Relaxed point defects in TeSe3Mg4 (Pm-3m)

Each is one defect in a periodic cell, named by the atoms that it adds and removes. Nearby atoms may have rearranged, and its site needn't be the most stable one. Unless it was free, the lattice is the bulk crystal's, which may come from another functional.

One interstitial H atom (HMg24Se18Te6, charge +1), loosely relaxed in r2SCAN+rVV10:
49
Lattice="-5.5895 -5.5895 5.5895 -5.5895 5.5895 5.5895 -5.5895 0 -11.179" pbc="T T T"
Mg -5.739 -0.241 -8.385
Te -11.181 -5.556 -5.57
Se -8.375 -2.766 -5.576
Te -11.176 0.013 -5.582
Mg -8.384 0.024 -5.588
Te -5.588 0.044 -5.612
Se -8.39 2.819 -5.584
H -10.106 -3.841 -2.785
Se -11.206 -2.751 -2.802
Mg -8.124 -2.673 -2.793
Se -13.923 -0.061 -2.787
Se -8.358 0.022 -2.795
Se -2.792 0.038 -2.805
Mg -11.094 0.131 -2.789
Mg -5.541 0.054 -2.8
Se -11.178 2.774 -2.792
Mg -8.365 2.817 -2.788
Mg -8.381 -5.552 0.002
Se -8.385 -2.755 -0.023
Mg -5.574 -2.769 0.015
Mg -13.975 0.025 -0.006
Te -11.182 0.021 0.003
Mg -8.38 0.03 0.022
Te -5.586 0.025 -0.005
Mg -2.798 0.019 -0.024
Mg -11.155 2.823 0.019
Se -8.385 2.83 -0.018
Mg -5.593 2.821 0.002
Mg -11.19 -2.759 0.111
Mg -8.377 -2.773 2.794
Se -5.577 -2.803 2.787
Se -11.188 -2.747 2.81
Mg -11.123 0.035 2.799
Se -8.365 0.011 2.801
Mg -5.614 -0.02 2.791
Se -2.821 0.006 2.798
Se -14.023 0.093 2.794
Se -11.098 2.824 2.792
Mg -8.361 2.82 2.799
Se -5.631 2.811 2.798
Mg -2.965 2.751 2.795
Mg -5.601 -2.77 5.495
Se -8.385 -2.782 5.601
Te -11.18 0.027 5.586
Mg -8.385 0.01 5.6
Se -8.371 2.813 5.609
Mg -5.602 2.816 5.567
Mg -11.179 -0.003 8.387
Mg -8.409 2.764 8.384

One interstitial H atom (HMg24Se18Te6, charge -1), loosely relaxed in r2SCAN+rVV10:
49
Lattice="-5.5895 -5.5895 5.5895 -5.5895 5.5895 5.5895 -5.5895 0 -11.179" pbc="T T T"
Se -8.397 -2.601 -5.887
Mg -8.419 0.047 -5.78
Te -5.594 -0.035 -5.72
Se -8.432 2.668 -5.62
Mg -11.153 2.776 -5.579
H -9.092 -3.83 -3.542
Mg -5.543 -0.037 -2.868
Mg -8.477 2.536 -2.907
Se -11.198 2.669 -2.856
Mg -10.486 -4.969 -2.772
Se -11.479 -2.601 -2.806
Se -2.767 -0.062 -2.781
Mg -11.355 0.048 -2.833
Se -8.403 -0.034 -2.815
Se -5.521 2.667 -2.84
Mg -8.241 -2.541 -2.655
Mg -11.19 2.78 -0.167
Te -5.644 -0.039 -0.065
Mg -11.334 -2.809 -0.019
Se -8.464 -2.842 -0.043
Mg -5.626 -2.82 -0.032
Te -11.313 -0.026 -0.002
Mg -8.459 -0.037 0.045
Mg -2.797 0.016 0.043
Mg -5.626 2.751 -0.041
Te -16.684 -0.014 0.117
Se -8.413 2.679 0.087
Mg -8.391 5.452 0.08
Mg -13.965 0.601 0.667
Se -5.686 -2.826 2.73
Mg -5.56 -0.027 2.74
Se -2.911 0.007 2.69
Se -11.215 2.761 2.726
Mg -8.405 -2.856 2.797
Mg -11.11 -0.137 2.791
Se -8.41 -0.053 2.795
Mg -8.384 2.731 2.781
Se -5.639 2.805 2.789
Mg -2.922 2.799 2.796
Se -13.764 -0.587 3.005
Se -8.44 -2.83 5.529
Mg -5.652 -2.788 5.53
Te -5.645 -0.022 5.52
Se -8.409 2.813 5.519
Te -11.2 -0.028 5.583
Mg -8.408 -0.04 5.637
Se -8.474 0.026 8.289
Mg -8.37 2.81 8.257
Mg -11.127 0.008 8.424

One interstitial H atom (HMg24Se18Te6, atomic moments summing to 0.5 μB), loosely relaxed in r2SCAN+rVV10:
49
Lattice="-5.5895 -5.5895 5.5895 -5.5895 5.5895 5.5895 -5.5895 0 -11.179" pbc="T T T"
Mg -5.848 -0.377 -8.382
Te -11.152 -5.545 -5.566
Se -8.356 -2.751 -5.584
Mg -11.17 -2.747 -5.596
Te -11.165 0.043 -5.598
Mg -8.363 0.039 -5.557
Te -5.559 0.044 -5.609
Se -8.368 2.828 -5.59
H -10.649 -4.274 -2.78
Mg -8.324 -2.763 -2.792
Se -5.554 -2.748 -2.783
Se -11.179 -2.536 -2.798
Se -13.988 0.036 -2.771
Mg -5.568 0.022 -2.812
Se -2.775 0.026 -2.806
Mg -11.15 0.119 -2.79
Se -8.338 0.05 -2.8
Se -11.156 2.723 -2.793
Mg -8.31 2.84 -2.794
Se -8.357 -2.755 -0.013
Mg -5.574 -2.764 0.003
Mg -11.16 -2.744 0.015
Mg -13.944 0.032 0.044
Te -11.147 0.045 0.007
Mg -8.362 0.033 -0.013
Te -5.566 0.032 -0.004
Mg -2.771 0.04 -0.028
Se -8.357 2.827 -0.005
Mg -5.569 2.832 -0.011
Mg -11.15 2.832 0.059
Se -11.127 -2.783 2.788
Mg -8.37 -2.773 2.791
Se -5.597 -2.768 2.806
Mg -2.854 -2.817 2.801
Se -13.827 0.007 2.793
Mg -11.151 0.015 2.801
Se -8.37 0.032 2.797
Mg -5.63 0.02 2.791
Se -2.84 0.023 2.801
Mg -8.365 2.828 2.792
Se -5.577 2.824 2.788
Mg -13.943 0.033 5.538
Mg -5.566 2.834 5.537
Se -8.371 -2.761 5.596
Te -11.145 0.034 5.602
Mg -8.363 0.031 5.61
Se -8.36 2.833 5.604
Mg -8.389 -2.754 8.387
Mg -11.179 0.014 8.401
